Relaxed point defects in Ho5Tl3 (P63/mcm)

Each is one defect in a periodic cell, named by the atoms that it adds and removes. Nearby atoms may have rearranged, and its site needn't be the most stable one. Unless it was free, the lattice is the bulk crystal's, which may come from another functional.

One Tl vacancy (Ho30Tl17), relaxed in r2SCAN:
47
Lattice="8.9155 0 -6.5929 -4.4577 7.721 -6.5929 4.4577 7.721 6.5929" pbc="T T T"
Tl -0.862 7.721 -8.335
Ho 2.361 7.721 -8.315
Ho 5.534 5.895 -8.195
Ho 5.534 9.547 -8.195
Tl 7.135 3.101 -8.13
Tl 7.135 12.341 -8.13
Ho -0.031 5.251 -6.61
Ho -0.031 10.191 -6.61
Tl 1.792 3.121 -5.067
Tl 6.244 4.626 -5.068
Tl 6.244 10.816 -5.068
Tl 1.792 12.321 -5.067
Ho 7.835 1.831 -4.97
Ho 3.413 5.87 -5.004
Ho 3.413 9.572 -5.004
Ho 7.835 13.611 -4.97
Ho 6.546 7.721 -4.948
Ho -2.432 7.721 -4.846
Tl 9.802 7.721 -4.717
Ho 4.466 2.731 -3.298
Ho -0.007 4.989 -3.263
Ho 8.892 4.967 -3.293
Ho -0.007 10.453 -3.263
Ho 8.892 10.475 -3.293
Ho 4.466 12.711 -3.298
Tl -0.871 7.721 -1.886
Tl 8.041 7.721 -1.894
Ho 5.508 5.889 -1.662
Ho 2.337 7.721 -1.691
Ho 11.292 7.721 -1.697
Ho 5.508 9.553 -1.662
Ho 1.081 1.83 -1.558
Tl 2.671 4.642 -1.592
Tl 2.671 10.8 -1.592
Ho 1.081 13.612 -1.558
Tl 7.123 3.102 -1.494
Tl 7.123 12.34 -1.494
Ho 0.022 5.33 -0.003
Ho 8.929 5.353 -0.009
Ho 0.022 10.112 -0.003
Ho 8.929 10.089 -0.009
Tl 1.797 3.075 1.602
Ho 3.395 5.888 1.625
Ho 3.395 9.554 1.625
Tl 1.797 12.368 1.602
Ho 6.574 7.721 1.767
Tl 9.793 7.721 1.848
